Relaxed structures: P-4m2 AlGaAs2(100) [zincblende (110)] on P4/nmm BiOBr(001)

2 cells of AlGaAs2(100) on 3 of BiOBr(001), with [010] along [100]; the film is strained by +3.8% and −1.8% in the plane and −1.0% along its normal. The learned potential PET-MAD placed the film on the substrate, for up to three pairs of terminations. DFT then relaxed up to 6 Å on each side of the interface, with the rest of the substrate held and the rest of the film rigid, and the same atoms of each slab alone.

The interface (12 Al, 24 As, 18 Bi, 18 Br, 12 Ga and 18 O atoms), relaxed in r2SCAN+rVV10:
102
Lattice="3.9257 0 0 0 11.7771 0 0 0 60.48" pbc="T T F"
Br 1.959 0.004 7.097
Br 1.959 3.93 7.097
Br 1.959 7.856 7.097
Bi 3.92 1.962 8.69
Bi 3.92 5.888 8.69
Bi 3.92 9.814 8.69
O 3.923 0.003 9.932
O 1.96 1.964 9.932
O 3.923 3.929 9.932
O 1.96 5.89 9.932
O 3.923 7.854 9.932
O 1.96 9.815 9.932
Bi 1.96 0.003 11.177
Bi 1.96 3.929 11.177
Bi 1.96 7.854 11.177
Br 0 1.963 12.718
Br 0 5.889 12.718
Br 0 9.814 12.718
Br 1.963 0 15.271
Br 1.963 3.926 15.271
Br 1.963 7.851 15.271
Bi 0 1.963 16.819
Bi 0 5.889 16.819
Bi 0 9.814 16.819
O 0 0 18.068
O 1.963 1.963 18.068
O 0 3.926 18.068
O 1.963 5.889 18.068
O 0 7.851 18.068
O 1.963 9.814 18.068
Bi 1.963 0 19.316
Bi 1.963 3.926 19.316
Bi 1.963 7.851 19.316
Br 0 1.963 20.864
Br 0 5.889 20.864
Br 0 9.814 20.864
Br 1.963 0 23.417
Br 1.963 3.926 23.417
Br 1.963 7.851 23.417
Bi 0 1.944 24.906
Bi 0 5.92 24.942
Bi 0 9.826 25.034
O 1.963 1.925 26.136
O 0 3.932 26.075
O 1.963 5.965 26.179
O 0.001 11.765 26.241
O 0.001 7.884 26.294
O 1.963 9.811 26.283
Bi 1.963 3.892 27.344
Bi 1.963 0.046 27.488
Bi 1.964 7.838 27.494
Br 0 2.114 28.84
Br 0 5.713 28.89
Br 0.001 9.923 29.223
As 1.963 0.842 31.363
As 1.963 7.063 31.416
Al 0 11.33 31.848
Al 0 5.769 31.916
Ga 1.963 2.301 33.349
As 0 3.807 33.382
Ga 1.963 8.23 33.545
As 0 9.671 33.589
As 1.963 0.931 35.433
Al 0 5.247 35.445
As 1.963 6.732 35.485
Al 0 11.224 35.495
Ga 1.962 2.338 37.446
As 0 3.824 37.446
Ga 1.962 8.227 37.446
As 0 9.713 37.446
As 1.964 0.864 39.424
Al 0 5.283 39.424
As 1.964 6.752 39.424
Al 0 11.172 39.424
Ga 1.962 2.338 41.402
As 0 3.824 41.402
Ga 1.962 8.227 41.402
As 0 9.713 41.402
As 1.964 0.864 43.38
Al 0 5.283 43.38
As 1.964 6.752 43.38
Al 0 11.172 43.38
Ga 1.962 2.338 45.358
As 0 3.824 45.358
Ga 1.962 8.227 45.358
As 0 9.713 45.358
As 1.964 0.864 47.336
Al 0 5.283 47.336
As 1.964 6.752 47.336
Al 0 11.172 47.336
Ga 1.967 2.352 49.291
As 0.005 3.844 49.33
Ga 1.967 8.24 49.291
As 0.005 9.733 49.33
As 1.969 0.853 51.27
As 1.969 6.741 51.27
Al 0.007 5.268 51.381
Al 0.007 11.157 51.381
Ga 1.967 2.756 52.771
Ga 1.967 8.644 52.771
As 0.005 3.956 53.47
As 0.005 9.844 53.47

The strained slab of P-4m2 AlGaAs2(100) [zincblende (110)] alone (12 Al, 24 As and 12 Ga atoms), relaxed in r2SCAN+rVV10:
48
Lattice="3.9257 0 0 0 11.7771 0 0 0 35.84" pbc="T T F"
As 1.96 1.082 6.826
As 1.96 6.97 6.827
Al 3.923 5.756 7.507
Al 3.922 11.644 7.506
Ga 1.96 2.372 8.934
Ga 1.961 8.261 8.934
As 3.923 3.854 9.015
As 3.923 9.743 9.014
As 1.96 0.947 10.977
Al 3.923 5.342 11.007
As 1.96 6.835 10.977
Al 3.923 11.231 11.007
Ga 1.958 2.387 12.975
As 3.922 3.874 12.975
Ga 1.958 8.276 12.975
As 3.922 9.762 12.975
As 1.961 0.913 14.953
Al 3.922 5.333 14.954
As 1.961 6.802 14.953
Al 3.922 11.221 14.954
Ga 1.958 2.387 16.931
As 3.922 3.874 16.931
Ga 1.958 8.276 16.931
As 3.922 9.762 16.931
As 1.961 0.913 18.909
Al 3.922 5.333 18.909
As 1.961 6.802 18.909
Al 3.922 11.221 18.909
Ga 1.958 2.387 20.887
As 3.922 3.874 20.887
Ga 1.958 8.276 20.887
As 3.922 9.762 20.887
As 1.961 0.913 22.865
Al 3.922 5.333 22.865
As 1.961 6.802 22.865
Al 3.922 11.221 22.865
Ga 1.964 2.401 24.821
Ga 1.964 8.289 24.821
As 0.001 3.894 24.86
As 0.001 9.782 24.86
As 1.965 0.902 26.8
As 1.965 6.791 26.8
Al 0.003 5.318 26.91
Al 0.003 11.206 26.91
Ga 1.963 2.805 28.301
Ga 1.963 8.694 28.301
As 0.002 4.005 29
As 0.002 9.894 29

The interface (12 Al, 24 As, 18 Bi, 18 Br, 12 Ga and 18 O atoms), relaxed in r2SCAN+rVV10:
102
Lattice="3.9257 0 0 0 11.7771 0 0 0 60.48" pbc="T T F"
Br 1.959 0.004 6.858
Br 1.959 3.93 6.858
Br 1.959 7.856 6.858
Bi 3.92 1.962 8.451
Bi 3.92 5.888 8.451
Bi 3.92 9.814 8.451
O 3.923 0.003 9.693
O 1.96 1.964 9.693
O 3.923 3.929 9.693
O 1.96 5.89 9.693
O 3.923 7.854 9.693
O 1.96 9.815 9.693
Bi 1.96 0.003 10.938
Bi 1.96 3.929 10.938
Bi 1.96 7.854 10.938
Br 0 1.963 12.479
Br 0 5.889 12.479
Br 0 9.814 12.479
Br 1.963 0 15.032
Br 1.963 3.926 15.032
Br 1.963 7.851 15.032
Bi 0 1.963 16.58
Bi 0 5.889 16.58
Bi 0 9.814 16.58
O 0 0 17.829
O 1.963 1.963 17.829
O 0 3.926 17.829
O 1.963 5.889 17.829
O 0 7.851 17.829
O 1.963 9.814 17.829
Bi 1.963 0 19.077
Bi 1.963 3.926 19.077
Bi 1.963 7.851 19.077
Br 0 1.963 20.625
Br 0 5.889 20.625
Br 0 9.814 20.625
Br 1.963 0 23.178
Br 1.963 3.926 23.178
Br 1.963 7.851 23.178
Bi 3.925 1.976 24.74
Bi 3.925 5.875 24.727
Bi 3.925 9.813 24.691
O 3.925 0.014 25.941
O 3.925 7.835 25.929
O 1.962 9.816 25.922
O 1.962 1.987 25.985
O 3.925 3.927 26.021
O 1.962 5.86 25.972
Bi 1.963 3.937 27.245
Bi 1.962 7.85 27.176
Bi 1.962 11.763 27.18
Br 3.925 9.81 28.631
Br 3.925 1.881 28.835
Br 3.925 5.967 28.807
As 1.958 3.896 31.494
As 1.958 9.756 31.572
Ga 3.921 2.656 32.122
Ga 3.921 8.553 32.242
Al 1.957 5.18 33.596
Al 1.957 11.091 33.629
As 3.92 0.792 33.682
As 3.92 6.65 33.715
As 1.957 3.763 35.645
Ga 3.92 2.277 35.673
Ga 3.92 8.166 35.686
As 1.957 9.654 35.658
As 3.92 0.799 37.642
Al 1.956 5.218 37.642
As 3.92 6.687 37.642
Al 1.956 11.107 37.642
Ga 3.918 2.273 39.62
As 1.956 3.759 39.62
Ga 3.918 8.162 39.62
As 1.956 9.648 39.62
As 3.92 0.799 41.598
Al 1.956 5.218 41.598
As 3.92 6.687 41.598
Al 1.956 11.107 41.598
Ga 3.918 2.273 43.576
As 1.956 3.759 43.576
Ga 3.918 8.162 43.576
As 1.956 9.648 43.576
As 3.92 0.799 45.554
Al 1.956 5.218 45.554
As 3.92 6.687 45.554
Al 1.956 11.107 45.554
Ga 3.918 2.273 47.532
As 1.956 3.759 47.532
Ga 3.918 8.162 47.532
As 1.956 9.648 47.532
As 3.92 0.826 49.52
Al 1.957 5.231 49.498
As 3.92 6.714 49.52
Al 1.957 11.119 49.498
As 1.963 3.745 51.479
As 1.963 9.634 51.479
Ga 0.001 2.261 51.562
Ga 0.001 8.15 51.562
Al 1.957 5.638 53
Al 1.957 11.526 53
As 3.921 0.968 53.666
As 3.921 6.856 53.666

The strained slab of P-4m2 AlGaAs2(100) [zincblende (110)] alone (12 Al, 24 As and 12 Ga atoms), relaxed in r2SCAN+rVV10:
48
Lattice="3.9257 0 0 0 11.7771 0 0 0 35.84" pbc="T T F"
As 1.953 3.875 6.841
As 1.954 9.765 6.841
Ga 3.914 2.675 7.54
Ga 3.916 8.565 7.539
Al 1.955 5.189 8.93
Al 1.955 11.077 8.93
As 3.917 0.772 9.041
As 3.918 6.662 9.04
Ga 3.915 2.272 11.02
As 1.953 3.765 10.98
Ga 3.916 8.16 11.02
As 1.954 9.653 10.981
As 3.912 0.784 12.975
Al 1.948 5.204 12.975
As 3.912 6.673 12.975
Al 1.948 11.092 12.975
Ga 3.91 2.258 14.953
As 1.948 3.745 14.953
Ga 3.91 8.147 14.953
As 1.948 9.633 14.953
As 3.912 0.784 16.931
Al 1.948 5.204 16.931
As 3.912 6.673 16.931
Al 1.948 11.092 16.931
Ga 3.91 2.258 18.909
As 1.948 3.745 18.909
Ga 3.91 8.147 18.909
As 1.948 9.633 18.909
As 3.912 0.784 20.887
Al 1.948 5.204 20.887
As 3.912 6.673 20.887
Al 1.948 11.092 20.887
Ga 3.91 2.258 22.865
As 1.948 3.745 22.865
Ga 3.91 8.147 22.865
As 1.948 9.633 22.865
Al 1.949 5.216 24.832
Al 1.949 11.104 24.832
As 3.912 0.811 24.854
As 3.912 6.7 24.854
As 1.955 3.731 26.812
As 1.955 9.619 26.812
Ga 3.918 2.247 26.895
Ga 3.918 8.135 26.895
Al 1.949 5.623 28.333
Al 1.949 11.511 28.333
As 3.913 0.953 28.999
As 3.913 6.841 28.999
